Relaxed structures: Fm-3m Al(111) on P-3c1 Mg4Ta2O9(0001)

13 cells of Al(111) on 4 of Mg4Ta2O9(0001), with [3-41] along [11-20]; the film is strained by +1.3% and +1.3% in the plane and −0.8% along its normal. The learned potential PET-MAD placed the film on the substrate, for up to three pairs of terminations. DFT then relaxed up to 6 Å on each side of the interface, with the rest of the substrate held and the rest of the film rigid, and the same atoms of each slab alone.

The interface (Al78Mg48O108Ta24), relaxed in r2SCAN+rVV10:
258
Lattice="10.2706 0 0 -5.1353 8.8946 0 0 0 48" pbc="T T F"
Mg 0 2.961 7.186
Mg 5.135 2.961 7.186
Mg -2.568 7.409 7.186
Mg 2.567 7.409 7.186
O 1.677 0.121 7.573
O 6.813 0.121 7.573
O 4.188 1.387 7.57
O 9.323 1.387 7.57
O 1.836 2.927 7.573
O 6.971 2.927 7.573
O -0.89 4.568 7.573
O 4.245 4.568 7.573
O 1.62 5.834 7.57
O 6.755 5.834 7.57
O -0.732 7.374 7.573
O 4.404 7.374 7.573
Ta 2.567 4.443 8.403
Ta 7.702 4.443 8.403
Ta -0.001 8.89 8.403
Ta 5.135 8.89 8.403
Mg 2.567 1.479 8.935
Mg 7.702 1.479 8.935
Mg -0.001 5.926 8.935
Mg 5.135 5.926 8.935
O 0.747 1.298 9.889
O 5.882 1.298 9.889
O 3.316 3.148 9.891
O 8.452 3.148 9.891
O 1.068 4.444 9.889
O 6.203 4.444 9.889
O -1.821 5.745 9.889
O 3.314 5.745 9.889
O 0.749 7.596 9.891
O 5.884 7.596 9.891
O -1.5 8.892 9.889
O 3.635 8.892 9.889
Mg -0.001 2.964 10.758
Mg 5.134 2.964 10.758
Mg -2.569 7.412 10.758
Mg 2.567 7.412 10.758
Ta 0 0 11.384
Ta 5.136 0 11.384
Ta -2.567 4.447 11.384
Ta 2.568 4.447 11.384
O -0.748 1.55 12.203
O 4.387 1.55 12.203
O 1.6 3.025 12.203
O 6.735 3.025 12.203
O -0.851 4.32 12.203
O 4.284 4.32 12.203
O -3.316 5.997 12.203
O 1.819 5.997 12.203
O -0.968 7.472 12.203
O 4.167 7.472 12.203
O -3.419 8.768 12.203
O 1.716 8.768 12.203
Mg 2.568 1.482 13.157
Mg 7.703 1.482 13.157
Mg 0 5.93 13.157
Mg 5.135 5.93 13.157
Mg 0 2.965 13.608
Mg 5.135 2.965 13.608
Mg -2.568 7.412 13.608
Mg 2.568 7.412 13.608
O 3.419 0.127 14.561
O 8.554 0.127 14.561
O 0.968 1.423 14.561
O 6.103 1.423 14.561
O 3.316 2.897 14.561
O 8.451 2.897 14.561
O 0.851 4.574 14.561
O 5.987 4.574 14.561
O -1.6 5.87 14.561
O 3.536 5.87 14.561
O 0.748 7.345 14.561
O 5.883 7.345 14.561
Ta 0 0 15.371
Ta 5.135 0 15.371
Ta -2.568 4.447 15.371
Ta 2.568 4.447 15.371
Mg 2.568 1.482 16.039
Mg 7.703 1.482 16.039
Mg 0 5.93 16.039
Mg 5.135 5.93 16.039
O 1.486 0 16.872
O 6.621 0 16.872
O -0.743 1.287 16.872
O 4.392 1.287 16.872
O 1.825 3.161 16.872
O 6.96 3.161 16.872
O -1.082 4.447 16.872
O 4.053 4.447 16.872
O -3.31 5.734 16.872
O 1.825 5.734 16.872
O -0.743 7.608 16.872
O 4.392 7.608 16.872
Mg 0 2.965 17.705
Mg 5.135 2.965 17.705
Mg -2.568 7.412 17.705
Mg 2.568 7.412 17.705
Ta 0 0 18.374
Ta 5.135 0 18.374
Ta -2.568 4.447 18.374
Ta 2.568 4.447 18.374
O 0.748 1.55 19.183
O 5.883 1.55 19.183
O -1.6 3.025 19.183
O 3.536 3.025 19.183
O 0.851 4.32 19.183
O 5.987 4.32 19.183
O -1.82 5.997 19.183
O 3.316 5.997 19.183
O -4.167 7.472 19.183
O 0.968 7.472 19.183
O -1.716 8.768 19.183
O 3.419 8.768 19.183
Mg 2.568 1.482 20.137
Mg 7.703 1.482 20.137
Mg 0 5.93 20.137
Mg 5.135 5.93 20.137
Mg 0 2.965 20.588
Mg 5.135 2.965 20.588
Mg -2.568 7.412 20.588
Mg 2.568 7.412 20.588
O 1.716 0.127 21.541
O 6.851 0.127 21.541
O 4.167 1.423 21.541
O 9.303 1.423 21.541
O 1.819 2.897 21.541
O 6.955 2.897 21.541
O -0.851 4.574 21.541
O 4.284 4.574 21.541
O 1.6 5.87 21.541
O 6.735 5.87 21.541
O -0.748 7.345 21.541
O 4.387 7.345 21.541
Ta 5.135 0 22.354
Ta -2.567 4.448 22.352
Ta 2.569 4.446 22.351
Ta -5.131 8.892 22.351
Mg 2.577 1.493 23.003
Mg 7.682 1.489 23.011
Mg 0.001 5.928 22.993
Mg 5.133 5.927 23.018
O 5.853 1.303 23.841
O 3.31 3.166 23.841
O 1.054 4.437 23.83
O 6.195 4.438 23.844
O -1.821 5.732 23.832
O 3.295 5.764 23.847
O 0.78 1.272 23.92
O 8.447 3.148 23.85
O -4.364 7.622 23.892
O 0.735 7.605 23.852
O -1.53 8.878 23.85
O 3.638 8.888 23.863
Mg -0.025 2.982 24.829
Mg 5.108 2.974 24.819
Mg -2.536 7.351 24.759
Mg 2.531 7.413 24.834
Ta 5.118 0.01 25.334
Ta 10.201 0.013 25.339
Ta 7.683 4.428 25.337
Ta 2.524 4.474 25.323
O -0.838 1.509 26.124
O 4.354 1.52 26.126
O 1.573 3.07 26.135
O -3.336 5.974 26.127
O 4.194 7.474 26.138
O 6.736 3.049 26.169
O 4.198 4.318 26.156
O -0.907 4.362 26.154
O 1.777 5.98 26.151
O -0.994 7.522 26.168
O 1.66 8.802 26.159
O -3.627 8.813 26.62
Mg 2.57 1.594 26.722
Mg 5.113 5.882 26.698
Mg -0.042 5.959 26.739
Mg 7.643 1.493 26.807
Al -3.652 8.384 28.392
Al 9.052 0.181 29.447
Al 0.713 2.191 29.429
Al 5.436 3.592 29.407
Al 2.694 4.297 29.447
Al -2.886 5.696 29.371
Al 1.853 7.013 29.401
Al -0.934 7.692 29.374
Al 6.239 0.836 29.485
Al 3.46 1.505 29.51
Al 8.197 2.946 29.488
Al -0.086 4.923 29.521
Al 4.654 6.399 29.525
Al -0.865 1.773 31.75
Al 5.85 5.21 31.744
Al 0.306 6.574 31.747
Al -2.47 7.259 31.716
Al 4.649 0.4 31.769
Al 1.89 1.082 31.756
Al 6.625 2.464 31.763
Al 3.878 3.162 31.776
Al 1.124 3.815 31.777
Al -1.67 4.528 31.775
Al 3.062 5.884 31.775
Al 5.079 7.944 31.764
Al 2.295 8.623 31.753
Al 0.316 0.631 34.029
Al 7.822 1.315 34.029
Al 5.057 1.999 34.029
Al 2.292 2.683 34.029
Al -0.474 3.368 34.029
Al 7.032 4.052 34.029
Al 4.267 4.736 34.029
Al 1.501 5.42 34.029
Al -1.264 6.104 34.029
Al 6.242 6.788 34.029
Al 3.477 7.473 34.029
Al 0.711 8.157 34.029
Al -2.054 8.841 34.029
Al 9.007 0.175 36.307
Al 6.242 0.859 36.307
Al 3.477 1.543 36.307
Al 0.711 2.227 36.307
Al 8.217 2.911 36.307
Al 5.452 3.596 36.307
Al 2.687 4.28 36.307
Al -0.079 4.964 36.307
Al -2.844 5.648 36.307
Al 4.662 6.332 36.307
Al 1.897 7.017 36.307
Al -0.869 7.701 36.307
Al -3.634 8.385 36.307
Al 4.66 0.407 38.581
Al 1.895 1.091 38.581
Al -0.871 1.776 38.581
Al 6.635 2.46 38.581
Al 3.87 3.144 38.581
Al 1.105 3.828 38.581
Al -1.661 4.513 38.581
Al 5.845 5.197 38.581
Al 3.08 5.881 38.581
Al 0.314 6.565 38.581
Al -2.451 7.249 38.581
Al 5.055 7.934 38.581
Al 2.29 8.618 38.581
Al 0.308 0.636 40.882
Al 7.814 1.321 40.882
Al 5.048 2.005 40.882
Al 2.283 2.689 40.882
Al -0.482 3.373 40.882
Al 7.023 4.058 40.882
Al 4.258 4.742 40.882
Al 1.493 5.426 40.882
Al -1.272 6.11 40.882
Al 6.233 6.794 40.882
Al 3.468 7.479 40.882
Al 0.703 8.163 40.882
Al -2.062 8.847 40.882

The strained slab of Fm-3m Al(111) alone (Al78), relaxed in r2SCAN+rVV10:
78
Lattice="10.2706 0 0 -5.1353 8.8946 0 0 0 25.6" pbc="T T F"
Al 9.001 0.171 7.071
Al 6.235 0.855 7.071
Al 3.47 1.539 7.071
Al 0.705 2.223 7.071
Al 8.21 2.908 7.071
Al 5.445 3.592 7.071
Al 2.68 4.276 7.071
Al -0.085 4.96 7.071
Al -2.85 5.644 7.071
Al 4.655 6.329 7.071
Al 1.89 7.013 7.071
Al -0.875 7.697 7.071
Al -3.64 8.381 7.071
Al 4.661 0.409 9.393
Al 1.896 1.093 9.393
Al -0.869 1.777 9.393
Al 6.636 2.462 9.393
Al 3.871 3.146 9.393
Al 1.106 3.83 9.393
Al -1.659 4.514 9.393
Al 5.846 5.198 9.393
Al 3.081 5.883 9.393
Al 0.316 6.567 9.393
Al -2.449 7.251 9.393
Al 5.056 7.935 9.393
Al 2.291 8.619 9.393
Al 0.311 0.63 11.66
Al 7.816 1.314 11.66
Al 5.051 1.998 11.66
Al 2.286 2.683 11.66
Al -0.479 3.367 11.66
Al 7.026 4.051 11.66
Al 4.261 4.735 11.66
Al 1.496 5.419 11.66
Al -1.269 6.104 11.66
Al 6.236 6.788 11.66
Al 3.471 7.472 11.66
Al 0.706 8.156 11.66
Al -2.059 8.84 11.66
Al 9.001 0.174 13.938
Al 6.236 0.858 13.938
Al 3.471 1.542 13.938
Al 0.706 2.227 13.938
Al 8.211 2.911 13.938
Al 5.446 3.595 13.938
Al 2.681 4.279 13.938
Al -0.084 4.963 13.938
Al -2.849 5.647 13.938
Al 4.656 6.332 13.938
Al 1.891 7.016 13.938
Al -0.874 7.7 13.938
Al -3.639 8.384 13.938
Al 4.654 0.407 16.213
Al 1.889 1.091 16.213
Al -0.876 1.775 16.213
Al 6.629 2.459 16.213
Al 3.864 3.143 16.213
Al 1.099 3.828 16.213
Al -1.666 4.512 16.213
Al 5.839 5.196 16.213
Al 3.074 5.88 16.213
Al 0.309 6.564 16.213
Al -2.456 7.249 16.213
Al 5.049 7.933 16.213
Al 2.284 8.617 16.213
Al 0.302 0.636 18.514
Al 7.808 1.32 18.514
Al 5.043 2.004 18.514
Al 2.278 2.688 18.514
Al -0.488 3.373 18.514
Al 7.018 4.057 18.514
Al 4.253 4.741 18.514
Al 1.487 5.425 18.514
Al -1.278 6.109 18.514
Al 6.228 6.794 18.514
Al 3.463 7.478 18.514
Al 0.697 8.162 18.514
Al -2.068 8.846 18.514
